Relaxed structures from a DFT study of these cases:
- WCl5 adsorbed on a full inhibitor layer of bis(dimethylamino)dimethylsilane (bound by SiMe2(NMe2)2 + H* → SiC4H12N* + C2H7N; 1.8 per nm²) on amorphous Al2O3 with 7.2 OH per nm²
- the reaction O-[C4H12NSi]* + WCl5 → O-WCl4* + [C4H12NSi]Cl at a full inhibitor layer of bis(dimethylamino)dimethylsilane (bound by SiMe2(NMe2)2 + H* → SiC4H12N* + C2H7N; 1.8 per nm²) on amorphous Al2O3 with 7.2 OH per nm²
- the reaction O-H* + WCl5 → O-WCl4* + HCl at a full inhibitor layer of bis(dimethylamino)dimethylsilane (bound by SiMe2(NMe2)2 + H* → SiC4H12N* + C2H7N; 1.8 per nm²) on amorphous Al2O3 with 7.2 OH per nm²
- WCl5 adsorbed on a full inhibitor layer of bis(dimethylamino)dimethylsilane (bound by SiMe2(NMe2)2 + H* → SiC4H12N* + C2H7N; 1.8 per nm²), less one molecule per cell, on amorphous Al2O3 with 7.2 OH per nm²
- the reaction O-H* + WCl5 → O-WCl4* + HCl at a full inhibitor layer of bis(dimethylamino)dimethylsilane (bound by SiMe2(NMe2)2 + H* → SiC4H12N* + C2H7N; 1.8 per nm²), less one molecule per cell, on amorphous Al2O3 with 7.2 OH per nm²
- the reaction O-[C4H12NSi]* + WCl5 → O-WCl4* + [C4H12NSi]Cl at a full inhibitor layer of bis(dimethylamino)dimethylsilane (bound by SiMe2(NMe2)2 + H* → SiC4H12N* + C2H7N; 1.8 per nm²), less one molecule per cell, on amorphous Al2O3 with 7.2 OH per nm²

They can include metastable forms and reference structures, such as a clean host or a free molecule. Learned potentials proposed many of the starting structures, and made any amorphous part.

A slab (Al36C8Cl5H36N2O61Si2W, net moment 1 μB), relaxed in r2SCAN+rVV10 with the first 52 atoms held:
151
Lattice="10.3634 0 0 -0.0736 10.699 0 0 0 30" pbc="T T F"
H 0.559 4.656 6
H 9.607 0.713 6.199
H 5.632 10.403 6.731
O 0.467 5.129 6.829
O 9.748 10.666 6.761
H 9.216 6.821 7.071
O 5.081 10.394 7.52
H 5.85 3.325 7.611
H 1.074 0.032 7.696
O 8.667 6.339 7.703
O 9.895 2.857 7.856
O 7.309 9.059 7.923
O 7.394 1.112 8.008
O 5.21 2.731 8.013
O 2.407 3.369 8.13
Al 9.449 4.684 8.081
Al 1.776 5.05 8.104
O 2.843 6.349 8.106
Al 8.641 10.293 8.097
O 1.708 0.529 8.281
Al 1.059 2.227 8.485
Al 5.694 1.061 8.626
O 7.882 4.029 8.639
O 9.609 8.793 8.656
Al 8.473 2.212 8.85
Al 5.698 9.097 8.78
Al 8.071 7.672 8.858
O 3.776 9.044 9.201
Al 3.864 3.176 9.336
O 0.419 4.942 9.326
O 9.387 0.712 9.424
Al 3.141 7.388 9.432
O 4.031 1.361 9.509
O 6.329 7.542 9.528
Al 2.936 10.63 9.5
O 5.972 10.427 9.972
Al 6.879 4.149 10.114
O 0.801 2.328 10.245
O 5.134 4.168 10.174
Al 10.305 8.272 10.16
O 1.593 7.613 10.329
O 9.011 7.104 10.36
O 7.605 2.534 10.503
O 2.728 4.054 10.619
Al 0.226 0.58 10.739
O 4.096 6.629 10.674
Al 0.954 4.024 10.781
O 1.936 10.629 10.955
O 7.274 5.504 11.122
Al 5.875 6.843 11.183
O 9.971 9.604 11.252
Al 4.009 4.947 11.604
Al 5.878 10.119 11.648
Al 8.891 5.938 11.702
O 10.053 4.553 11.948
Al 8.007 1.812 12.088
Al 1.983 7.265 12.085
O 9.735 1.319 12.214
O 6.367 8.454 12.217
O 4.381 10.508 12.542
O 6.888 0.542 12.575
O 2.469 5.642 12.553
O 5.243 5.959 12.61
O 0.259 7.417 12.649
Al 2.535 10.381 12.691
O 4.513 3.559 12.762
Al 10.087 9.118 12.892
O 2.722 8.528 13.084
O 7.619 3.117 13.176
O 2.315 1.4 13.338
O 8.613 5.927 13.513
O 0.858 10.225 13.54
Al 0.385 1.208 13.716
Al 3.494 2.574 13.821
Al 6.006 3.332 13.775
Al 9.684 4.373 13.805
Al 7.069 8.542 13.905
O 8.818 8.608 13.959
Al 5.332 0.217 14.073
O 0.317 2.93 14.282
Al 2.273 5.33 14.294
Al 5.144 6.147 14.305
O 5.07 1.899 14.491
O 0.56 5.537 14.532
Al 9.955 7.05 14.457
H 1.244 3.244 14.648
O 2.638 3.725 14.784
O 3.5 6.547 14.824
O 6.486 7.162 14.815
O 6.637 10.046 14.831
O 6.048 4.72 14.912
O 9.411 0.953 14.975
Al 2.844 8.28 14.965
O 3.899 9.898 15.003
Al 7.649 5.626 15.098
O 0.966 8.09 15.177
O 8.662 4.137 15.331
Al 8.104 0.044 15.752
Al 9.239 2.557 15.914
O 8.853 6.753 15.939
H 0.692 8.72 15.859
H 3.942 10.02 15.965
H 8.545 7.605 16.321
O 7.738 1.616 16.625
O 3.037 8.263 16.756
O 8.403 9.392 16.787
H 5.22 3.438 16.992
H 1.706 5.415 17.037
H 4.723 1.773 17.084
O 0.04 2.87 17.127
H 3.43 5.055 17.084
H 8.961 9.562 17.55
H 0.491 2.194 17.632
C 5.238 2.557 17.638
C 2.613 5.524 17.638
Cl 0.884 10.491 17.603
H 6.675 4.875 17.683
H 0.389 7.826 17.69
H 8.414 5.218 17.889
Si 3.1 7.283 18.016
Si 6.98 2.086 18.075
H 5.536 7.374 18.135
C 7.519 4.808 18.376
H 4.656 2.774 18.538
H 2.47 4.913 18.533
Cl 3.924 10.349 18.629
H 0.458 6.37 18.682
C 0.507 7.459 18.704
H 6.699 10.411 18.738
N 7.735 3.438 18.797
C 4.749 7.235 18.885
C 7.168 0.62 19.199
H 7.282 5.448 19.236
H 9.758 3.741 19.305
H 4.9 6.254 19.344
H 10.053 7.829 19.322
N 1.824 7.893 19.273
H 8.225 0.439 19.405
C 8.832 3.362 19.749
H 4.897 7.996 19.651
W 1.926 10.169 19.699
Cl 1.825 1.739 20.094
H 9.015 2.336 20.064
H 6.659 0.768 20.153
H 1.904 6.036 20.311
C 2.003 7.103 20.529
H 8.596 3.955 20.643
Cl 10.283 9.804 20.756
H 2.976 7.298 20.967
H 1.229 7.379 21.245
Cl 3.093 9.858 21.67

A slab (Al36C8Cl5H36N2O61Si2W, net moment 1 μB), relaxed in r2SCAN+rVV10 with the first 52 atoms held:
151
Lattice="10.3634 0 0 -0.0736 10.699 0 0 0 30" pbc="T T F"
H 0.559 4.656 6
H 9.607 0.713 6.199
H 5.632 10.403 6.731
O 0.467 5.129 6.829
O 9.748 10.666 6.761
H 9.216 6.821 7.071
O 5.081 10.394 7.52
H 5.85 3.325 7.611
H 1.074 0.032 7.696
O 8.667 6.339 7.703
O 9.895 2.857 7.856
O 7.309 9.059 7.923
O 7.394 1.112 8.008
O 5.21 2.731 8.013
O 2.407 3.369 8.13
Al 9.449 4.684 8.081
Al 1.776 5.05 8.104
O 2.843 6.349 8.106
Al 8.641 10.293 8.097
O 1.708 0.529 8.281
Al 1.059 2.227 8.485
Al 5.694 1.061 8.626
O 7.882 4.029 8.639
O 9.609 8.793 8.656
Al 8.473 2.212 8.85
Al 5.698 9.097 8.78
Al 8.071 7.672 8.858
O 3.776 9.044 9.201
Al 3.864 3.176 9.336
O 0.419 4.942 9.326
O 9.387 0.712 9.424
Al 3.141 7.388 9.432
O 4.031 1.361 9.509
O 6.329 7.542 9.528
Al 2.936 10.63 9.5
O 5.972 10.427 9.972
Al 6.879 4.149 10.114
O 0.801 2.328 10.245
O 5.134 4.168 10.174
Al 10.305 8.272 10.16
O 1.593 7.613 10.329
O 9.011 7.104 10.36
O 7.605 2.534 10.503
O 2.728 4.054 10.619
Al 0.226 0.58 10.739
O 4.096 6.629 10.674
Al 0.954 4.024 10.781
O 1.936 10.629 10.955
O 7.274 5.504 11.122
Al 5.875 6.843 11.183
O 9.971 9.604 11.252
Al 4.009 4.947 11.604
Al 5.88 10.111 11.636
Al 8.896 5.929 11.707
O 10.069 4.552 11.962
Al 8.015 1.797 12.088
Al 1.992 7.285 12.085
O 9.737 1.308 12.211
O 6.371 8.446 12.192
O 4.384 10.534 12.496
O 6.885 0.53 12.58
O 2.481 5.661 12.574
O 5.229 5.978 12.614
O 0.278 7.434 12.674
Al 2.546 10.389 12.692
O 4.503 3.589 12.768
Al 10.101 9.142 12.905
O 2.739 8.531 13.083
O 7.618 3.079 13.202
O 2.288 1.451 13.259
O 8.622 5.926 13.516
O 0.892 10.238 13.537
Al 0.391 1.225 13.735
Al 3.511 2.537 13.749
Al 6.008 3.349 13.776
Al 9.701 4.348 13.839
Al 7.076 8.517 13.867
Al 5.364 0.218 14.033
O 8.822 8.614 13.961
Al 2.255 5.429 14.307
Al 5.133 6.176 14.312
O 5.066 1.906 14.449
O 0.146 2.868 14.401
Al 9.951 7.048 14.462
O 0.552 5.519 14.557
O 2.641 3.747 14.742
O 6.493 7.163 14.802
O 6.62 9.984 14.804
O 9.396 0.803 14.94
O 6.033 4.739 14.877
O 3.5 6.585 14.893
O 3.862 9.983 14.898
H 1.762 3.351 14.989
Al 2.835 8.36 14.988
Al 7.632 5.642 15.097
O 0.984 8.051 15.189
O 8.602 4.154 15.36
Al 9.117 2.464 15.678
Al 8.042 10.601 15.724
H 3.795 10.221 15.839
O 8.856 6.745 15.946
H 0.835 8.315 16.107
H 8.575 7.587 16.369
H 4.739 1.119 16.526
O 7.679 1.501 16.491
Cl 1.992 1.323 16.624
O 2.934 8.567 16.764
O 8.428 9.333 16.847
H 4.932 4.738 16.946
H 4.311 3.122 17.217
O 9.858 2.879 17.312
H 5.417 10.404 17.312
C 5.193 0.749 17.44
H 9.665 3.829 17.37
H 5.23 6.583 17.534
Cl 1.867 4.466 17.629
H 8.97 9.578 17.604
C 4.93 3.904 17.651
Si 6.675 1.773 17.823
H 5.841 8.216 17.764
N 6.263 3.425 17.923
H 7.349 5.25 17.907
H 0.636 7.836 18.037
H 4.443 0.8 18.223
C 5.166 7.46 18.176
Si 3.435 8.144 18.24
W 1.111 2.492 18.523
H 4.44 4.246 18.572
C 7.094 4.41 18.575
H 8.025 3.971 18.93
N 2.328 6.943 18.906
Cl 0.18 0.407 19.028
H 0.294 6.424 19.043
C 0.924 7.313 18.951
H 5.551 7.188 19.162
H 2.667 10.294 19.233
H 7.66 0.128 19.39
C 7.392 1.186 19.426
H 6.583 4.848 19.444
C 3.383 9.522 19.506
H 4.355 9.991 19.659
H 8.254 1.739 19.791
Cl 2.968 2.261 19.833
H 0.701 7.978 19.8
H 3.761 5.92 20.052
C 2.731 6.266 20.128
H 6.588 1.297 20.162
Cl 10.287 3.44 20.271
H 2.096 5.396 20.306
H 3.068 9.116 20.471
H 2.651 6.922 21.009

A slab (Al36C8Cl5H36N2O61Si2W, net moment 1 μB), relaxed in r2SCAN+rVV10 with the first 52 atoms held:
151
Lattice="10.3634 0 0 -0.0736 10.699 0 0 0 30" pbc="T T F"
H 0.559 4.656 6
H 9.607 0.713 6.199
H 5.632 10.403 6.731
O 0.467 5.129 6.829
O 9.748 10.666 6.761
H 9.216 6.821 7.071
O 5.081 10.394 7.52
H 5.85 3.325 7.611
H 1.074 0.032 7.696
O 8.667 6.339 7.703
O 9.895 2.857 7.856
O 7.309 9.059 7.923
O 7.394 1.112 8.008
O 5.21 2.731 8.013
O 2.407 3.369 8.13
Al 9.449 4.684 8.081
Al 1.776 5.05 8.104
O 2.843 6.349 8.106
Al 8.641 10.293 8.097
O 1.708 0.529 8.281
Al 1.059 2.227 8.485
Al 5.694 1.061 8.626
O 7.882 4.029 8.639
O 9.609 8.793 8.656
Al 8.473 2.212 8.85
Al 5.698 9.097 8.78
Al 8.071 7.672 8.858
O 3.776 9.044 9.201
Al 3.864 3.176 9.336
O 0.419 4.942 9.326
O 9.387 0.712 9.424
Al 3.141 7.388 9.432
O 4.031 1.361 9.509
O 6.329 7.542 9.528
Al 2.936 10.63 9.5
O 5.972 10.427 9.972
Al 6.879 4.149 10.114
O 0.801 2.328 10.245
O 5.134 4.168 10.174
Al 10.305 8.272 10.16
O 1.593 7.613 10.329
O 9.011 7.104 10.36
O 7.605 2.534 10.503
O 2.728 4.054 10.619
Al 0.226 0.58 10.739
O 4.096 6.629 10.674
Al 0.954 4.024 10.781
O 1.936 10.629 10.955
O 7.274 5.504 11.122
Al 5.875 6.843 11.183
O 9.971 9.604 11.252
Al 4.009 4.947 11.604
Al 5.881 10.112 11.635
Al 8.896 5.931 11.708
O 10.067 4.549 11.964
Al 8.02 1.793 12.09
Al 1.989 7.281 12.083
O 9.742 1.313 12.207
O 6.367 8.44 12.183
O 4.376 10.526 12.478
O 6.884 0.534 12.573
O 2.472 5.654 12.568
O 5.228 5.979 12.614
O 0.272 7.432 12.677
Al 2.538 10.382 12.707
O 4.502 3.595 12.771
Al 10.087 9.144 12.903
O 2.733 8.519 13.086
O 7.643 3.065 13.238
O 2.27 1.45 13.258
O 8.623 5.918 13.521
O 0.877 10.231 13.549
Al 0.368 1.213 13.749
Al 3.497 2.537 13.734
Al 6.011 3.332 13.778
Al 9.695 4.343 13.834
Al 7.061 8.501 13.857
Al 5.318 0.208 14.027
O 8.807 8.605 13.952
Al 2.26 5.415 14.299
Al 5.139 6.159 14.313
O 5.048 1.901 14.429
O 0.133 2.86 14.425
Al 9.951 7.055 14.455
O 0.553 5.514 14.56
O 2.607 3.722 14.746
O 6.496 7.15 14.807
O 6.558 9.951 14.781
O 9.304 0.807 14.882
H 1.702 3.326 14.919
O 6.053 4.727 14.866
O 3.502 6.565 14.886
O 3.779 10.025 14.858
Al 2.833 8.35 14.995
Al 7.637 5.649 15.116
O 0.987 8.037 15.205
O 8.644 4.185 15.4
Al 9.014 2.457 15.633
Al 7.957 10.621 15.688
H 3.667 10.296 15.787
O 8.873 6.761 15.948
H 0.844 8.289 16.128
O 7.495 1.544 16.345
H 8.582 7.604 16.365
H 4.45 1.228 16.49
Cl 1.787 1.063 16.667
H 0.212 4.751 16.731
H 4.772 4.848 16.819
O 2.987 8.568 16.752
O 8.376 9.385 16.831
H 4.09 3.264 17.161
H 5.186 10.494 17.186
C 4.982 0.84 17.35
O 9.716 2.448 17.313
C 4.761 4.03 17.544
Cl 1.267 4.586 17.484
H 5.339 6.677 17.501
H 7.158 5.324 17.623
H 8.929 9.62 17.583
Si 6.482 1.843 17.672
H 5.9 8.325 17.742
N 6.089 3.5 17.761
H 4.301 0.875 18.193
C 5.253 7.544 18.154
H 0.706 7.931 18.174
Si 3.502 8.175 18.241
C 7.013 4.467 18.303
W 0.632 2.154 18.494
H 7.993 4.026 18.482
H 4.332 4.422 18.472
N 2.43 6.964 18.902
H 5.659 7.275 19.132
C 1.054 7.4 19.066
H 7.506 0.17 19.174
H 6.651 4.893 19.249
H 0.391 6.543 19.228
H 2.754 10.357 19.235
C 7.219 1.221 19.252
Cl 0.094 0.115 19.354
Cl 2.679 2.462 19.533
C 3.467 9.574 19.485
H 8.065 1.78 19.644
H 4.444 10.036 19.633
H 0.926 8.081 19.923
H 6.418 1.284 19.996
H 3.903 5.943 20.003
C 2.857 6.239 20.085
Cl 10.012 3.325 20.242
H 2.259 5.328 20.213
H 3.162 9.162 20.453
H 2.743 6.83 21.009

A slab (Al36C8Cl4H35N2O61Si2W, net moment 1 μB), relaxed in r2SCAN+rVV10 with the first 52 atoms held:
149
Lattice="10.3634 0 0 -0.0736 10.699 0 0 0 30" pbc="T T F"
H 0.559 4.656 6
H 9.607 0.713 6.199
H 5.632 10.403 6.731
O 0.467 5.129 6.829
O 9.748 10.666 6.761
H 9.216 6.821 7.071
O 5.081 10.394 7.52
H 5.85 3.325 7.611
H 1.074 0.032 7.696
O 8.667 6.339 7.703
O 9.895 2.857 7.856
O 7.309 9.059 7.923
O 7.394 1.112 8.008
O 5.21 2.731 8.013
O 2.407 3.369 8.13
Al 9.449 4.684 8.081
Al 1.776 5.05 8.104
O 2.843 6.349 8.106
Al 8.641 10.293 8.097
O 1.708 0.529 8.281
Al 1.059 2.227 8.485
Al 5.694 1.061 8.626
O 7.882 4.029 8.639
O 9.609 8.793 8.656
Al 8.473 2.212 8.85
Al 5.698 9.097 8.78
Al 8.071 7.672 8.858
O 3.776 9.044 9.201
Al 3.864 3.176 9.336
O 0.419 4.942 9.326
O 9.387 0.712 9.424
Al 3.141 7.388 9.432
O 4.031 1.361 9.509
O 6.329 7.542 9.528
Al 2.936 10.63 9.5
O 5.972 10.427 9.972
Al 6.879 4.149 10.114
O 0.801 2.328 10.245
O 5.134 4.168 10.174
Al 10.305 8.272 10.16
O 1.593 7.613 10.329
O 9.011 7.104 10.36
O 7.605 2.534 10.503
O 2.728 4.054 10.619
Al 0.226 0.58 10.739
O 4.096 6.629 10.674
Al 0.954 4.024 10.781
O 1.936 10.629 10.955
O 7.274 5.504 11.122
Al 5.875 6.843 11.183
O 9.971 9.604 11.252
Al 4.009 4.947 11.604
Al 5.869 10.111 11.635
Al 8.897 5.93 11.714
O 10.074 4.549 11.97
Al 8.008 1.802 12.091
Al 1.993 7.284 12.082
O 9.733 1.319 12.209
O 6.363 8.453 12.2
O 4.378 10.552 12.494
O 6.873 0.533 12.581
O 2.48 5.661 12.569
O 5.234 5.97 12.612
O 0.28 7.426 12.67
Al 2.544 10.398 12.677
O 4.491 3.589 12.783
Al 10.11 9.135 12.903
O 2.735 8.541 13.073
O 2.287 1.458 13.246
O 7.607 3.079 13.206
O 8.628 5.914 13.526
O 0.889 10.248 13.529
Al 0.386 1.232 13.726
Al 3.507 2.535 13.777
Al 6 3.353 13.78
Al 9.712 4.36 13.852
Al 7.081 8.53 13.878
O 8.827 8.606 13.947
Al 5.395 0.23 14.02
Al 2.263 5.424 14.302
Al 5.141 6.172 14.311
O 0.179 2.88 14.424
O 5.07 1.906 14.468
Al 9.952 7.056 14.47
O 0.562 5.529 14.57
O 2.606 3.74 14.751
O 6.502 7.161 14.789
O 6.653 10.013 14.815
O 9.386 0.839 14.933
H 1.683 3.359 14.889
O 6.026 4.733 14.897
O 3.505 6.579 14.877
O 3.98 9.906 14.893
Al 2.849 8.348 14.97
Al 7.636 5.642 15.122
O 0.985 8.071 15.178
O 8.614 4.149 15.373
Al 9.13 2.492 15.705
Al 8.056 10.628 15.744
O 8.859 6.753 15.945
H 3.963 10.067 15.851
H 0.84 8.382 16.083
Cl 2.199 0.995 16.342
H 8.574 7.601 16.36
O 7.742 1.521 16.578
O 2.948 8.558 16.735
O 8.449 9.319 16.807
H 4.79 2.049 16.926
H 5.483 6.842 17.246
O 10.078 2.632 17.304
H 5.717 4.204 17.308
H 5.918 8.533 17.438
H 5.125 0.394 17.451
H 9.067 9.504 17.522
H 7.091 5.299 17.609
H 0.993 6.892 17.624
C 5.212 1.45 17.73
C 5.386 7.701 17.911
Cl 2.647 3.688 17.989
Si 6.983 1.823 18.069
W 1.106 1.99 18.115
C 6.435 4.53 18.059
Si 3.589 8.129 18.158
H 4.612 1.603 18.627
N 7.215 3.434 18.57
C 1.291 6.712 18.658
Cl 0.446 10.495 18.678
N 2.736 6.748 18.789
H 5.913 7.472 18.84
H 5.883 5.036 18.861
H 0.918 5.719 18.933
H 3.409 10.49 18.992
H 8.939 4.533 19.104
H 7.38 10.328 19.068
H 0.779 7.446 19.306
C 7.59 0.666 19.384
C 3.511 9.503 19.44
C 8.185 3.873 19.554
H 8.63 0.787 19.682
H 8.701 3.028 20.003
H 4.422 9.509 20.045
C 3.144 6.318 20.118
H 2.667 9.37 20.119
H 4.232 6.352 20.217
H 6.968 0.825 20.27
H 2.824 5.286 20.297
Cl 1.03 2.413 20.38
H 7.688 4.432 20.357
H 2.715 6.944 20.918

A slab (Al36C8Cl5H36N2O61Si2W, net moment 1 μB), relaxed in r2SCAN+rVV10 with the first 52 atoms held:
151
Lattice="10.3634 0 0 -0.0736 10.699 0 0 0 30" pbc="T T F"
H 0.559 4.656 6
H 9.607 0.713 6.199
H 5.632 10.403 6.731
O 0.467 5.129 6.829
O 9.748 10.666 6.761
H 9.216 6.821 7.071
O 5.081 10.394 7.52
H 5.85 3.325 7.611
H 1.074 0.032 7.696
O 8.667 6.339 7.703
O 9.895 2.857 7.856
O 7.309 9.059 7.923
O 7.394 1.112 8.008
O 5.21 2.731 8.013
O 2.407 3.369 8.13
Al 9.449 4.684 8.081
Al 1.776 5.05 8.104
O 2.843 6.349 8.106
Al 8.641 10.293 8.097
O 1.708 0.529 8.281
Al 1.059 2.227 8.485
Al 5.694 1.061 8.626
O 7.882 4.029 8.639
O 9.609 8.793 8.656
Al 8.473 2.212 8.85
Al 5.698 9.097 8.78
Al 8.071 7.672 8.858
O 3.776 9.044 9.201
Al 3.864 3.176 9.336
O 0.419 4.942 9.326
O 9.387 0.712 9.424
Al 3.141 7.388 9.432
O 4.031 1.361 9.509
O 6.329 7.542 9.528
Al 2.936 10.63 9.5
O 5.972 10.427 9.972
Al 6.879 4.149 10.114
O 0.801 2.328 10.245
O 5.134 4.168 10.174
Al 10.305 8.272 10.16
O 1.593 7.613 10.329
O 9.011 7.104 10.36
O 7.605 2.534 10.503
O 2.728 4.054 10.619
Al 0.226 0.58 10.739
O 4.096 6.629 10.674
Al 0.954 4.024 10.781
O 1.936 10.629 10.955
O 7.274 5.504 11.122
Al 5.875 6.843 11.183
O 9.971 9.604 11.252
Al 4.009 4.947 11.604
Al 5.872 10.113 11.642
Al 8.893 5.934 11.702
O 10.055 4.551 11.941
Al 8.012 1.812 12.089
Al 1.991 7.26 12.075
O 9.739 1.317 12.216
O 6.371 8.462 12.223
O 4.384 10.535 12.531
O 6.869 0.552 12.576
O 2.494 5.652 12.577
O 5.232 5.975 12.623
O 0.275 7.409 12.643
Al 2.548 10.41 12.668
O 4.52 3.555 12.766
Al 10.107 9.113 12.891
O 2.716 8.551 13.05
O 7.631 3.121 13.17
O 2.341 1.405 13.364
O 8.617 5.906 13.512
O 0.875 10.231 13.533
Al 0.399 1.211 13.72
Al 6.018 3.338 13.772
Al 9.686 4.354 13.801
Al 3.518 2.58 13.861
Al 7.09 8.546 13.917
O 8.837 8.576 13.935
Al 5.422 0.229 14.035
O 0.357 2.937 14.254
Al 2.281 5.349 14.321
Al 5.147 6.168 14.325
Al 9.954 7.03 14.441
O 5.101 1.895 14.503
O 0.562 5.52 14.52
H 1.258 3.252 14.638
O 2.69 3.758 14.825
O 6.505 7.164 14.818
O 6.726 10.072 14.831
O 6.06 4.725 14.901
O 3.491 6.606 14.879
Al 2.84 8.325 14.888
O 9.424 0.977 14.965
O 4.119 9.698 14.963
Al 7.661 5.618 15.104
O 0.982 8.069 15.162
O 8.676 4.106 15.337
Al 8.178 0.023 15.794
Al 9.253 2.538 15.949
O 8.875 6.728 15.933
H 4.445 9.729 15.888
H 0.697 8.496 15.982
H 8.6 7.585 16.333
O 8.596 9.344 16.719
O 7.872 1.548 16.767
O 2.781 8.512 16.817
H 4.97 5.174 16.982
O 0.097 2.789 17.143
H 1.536 6.345 17.109
H 4.665 6.923 17.126
Cl 2.486 0.778 17.172
H 5.127 1.82 17.157
H 1.493 4.577 17.298
H 0.589 2.042 17.489
H 9.147 9.465 17.5
H 7.094 4.583 17.638
C 4.781 5.994 17.678
C 1.645 5.526 17.821
H 8.814 4.927 17.914
Cl 5.182 9.612 17.911
C 5.493 2.22 18.102
H 5.286 3.29 18.116
Si 7.3 1.896 18.343
H 5.643 6.111 18.333
W 2.819 9.494 18.29
C 7.883 4.605 18.394
H 0.835 5.625 18.548
Si 3.271 5.627 18.664
Cl 0.546 9.229 18.844
H 4.904 1.768 18.901
N 8.023 3.302 19.005
H 7.612 5.365 19.142
H 7.381 10.225 19.058
C 7.802 0.484 19.438
H 1.706 3.427 19.386
H 8.89 0.436 19.524
H 10.043 3.582 19.51
N 3.499 4.422 19.822
Cl 3.177 7.5 19.835
C 9.093 3.318 19.983
H 2.977 2.409 20.059
C 2.514 3.401 20.114
Cl 3.227 10.604 20.324
H 7.39 0.608 20.443
H 5.385 5.139 20.42
H 9.205 2.352 20.47
H 5.137 3.407 20.665
C 4.65 4.386 20.706
H 8.877 4.063 20.76
H 2.091 3.519 21.119
H 4.353 4.579 21.744

A slab (Al36C4Cl4H24NO61SiW, net moment 1 μB), relaxed in r2SCAN+rVV10 with the first 52 atoms held:
132
Lattice="10.3634 0 0 -0.0736 10.699 0 0 0 30" pbc="T T F"
H 0.559 4.656 6
H 9.607 0.713 6.199
H 5.632 10.403 6.731
O 0.467 5.129 6.829
O 9.748 10.666 6.761
H 9.216 6.821 7.071
O 5.081 10.394 7.52
H 5.85 3.325 7.611
H 1.074 0.032 7.696
O 8.667 6.339 7.703
O 9.895 2.857 7.856
O 7.309 9.059 7.923
O 7.394 1.112 8.008
O 5.21 2.731 8.013
O 2.407 3.369 8.13
Al 9.449 4.684 8.081
Al 1.776 5.05 8.104
O 2.843 6.349 8.106
Al 8.641 10.293 8.097
O 1.708 0.529 8.281
Al 1.059 2.227 8.485
Al 5.694 1.061 8.626
O 7.882 4.029 8.639
O 9.609 8.793 8.656
Al 8.473 2.212 8.85
Al 5.698 9.097 8.78
Al 8.071 7.672 8.858
O 3.776 9.044 9.201
Al 3.864 3.176 9.336
O 0.419 4.942 9.326
O 9.387 0.712 9.424
Al 3.141 7.388 9.432
O 4.031 1.361 9.509
O 6.329 7.542 9.528
Al 2.936 10.63 9.5
O 5.972 10.427 9.972
Al 6.879 4.149 10.114
O 0.801 2.328 10.245
O 5.134 4.168 10.174
Al 10.305 8.272 10.16
O 1.593 7.613 10.329
O 9.011 7.104 10.36
O 7.605 2.534 10.503
O 2.728 4.054 10.619
Al 0.226 0.58 10.739
O 4.096 6.629 10.674
Al 0.954 4.024 10.781
O 1.936 10.629 10.955
O 7.274 5.504 11.122
Al 5.875 6.843 11.183
O 9.971 9.604 11.252
Al 4.009 4.947 11.604
Al 5.89 10.107 11.64
Al 8.886 5.929 11.707
O 10.06 4.557 11.947
Al 8.016 1.816 12.09
Al 1.995 7.26 12.076
O 9.739 1.312 12.213
O 6.384 8.452 12.211
O 4.395 10.516 12.515
O 6.874 0.555 12.58
O 2.493 5.654 12.581
O 5.234 5.979 12.62
O 4.529 3.56 12.745
O 0.292 7.438 12.676
Al 2.554 10.413 12.681
Al 10.098 9.134 12.895
O 2.741 8.544 13.043
O 7.639 3.123 13.173
O 2.33 1.42 13.334
O 8.622 5.921 13.52
O 0.884 10.229 13.542
Al 0.389 1.21 13.722
Al 3.508 2.597 13.825
Al 6.022 3.345 13.764
Al 9.689 4.365 13.819
Al 7.085 8.523 13.905
Al 5.4 0.255 14.013
O 8.834 8.608 13.953
O 0.344 2.931 14.272
Al 2.285 5.358 14.332
Al 5.155 6.15 14.325
O 5.086 1.912 14.48
O 0.566 5.524 14.532
Al 9.975 7.044 14.451
H 1.247 3.25 14.647
O 2.689 3.759 14.805
O 6.502 7.157 14.825
O 6.64 10.024 14.813
O 9.392 0.953 14.941
O 6.063 4.719 14.892
O 3.515 6.607 14.873
Al 2.855 8.327 14.863
O 3.874 9.932 14.949
Al 7.662 5.622 15.137
O 1.045 8.05 15.22
O 8.677 4.122 15.351
Al 8.117 0.008 15.737
Al 9.17 2.518 15.938
O 8.888 6.757 15.93
H 3.87 10.213 15.874
H 0.837 8.128 16.166
H 8.599 7.602 16.341
O 7.662 1.569 16.56
O 3.086 8.404 16.794
O 8.476 9.388 16.767
H 4.702 2.362 17.002
O 10.315 2.616 17.201
H 4.953 0.69 17.529
H 0.467 1.877 17.522
H 5.596 4.438 17.473
H 7.03 5.499 17.486
H 9.065 9.491 17.52
C 5.118 1.739 17.795
Si 6.938 1.998 18.043
C 6.456 4.744 18.065
N 7.294 3.626 18.423
Cl 0.451 7.808 18.506
W 2.682 8.495 18.475
H 4.554 1.916 18.712
H 9.065 4.744 18.688
Cl 1.823 10.654 18.702
H 6.098 5.281 18.951
H 7.305 10.517 19.077
C 8.427 4.045 19.24
C 7.67 0.848 19.301
H 8.761 0.895 19.303
Cl 3.161 6.429 19.36
H 9.048 3.196 19.511
Cl 4.553 9.266 19.575
H 8.075 4.539 20.153
H 7.319 1.08 20.309
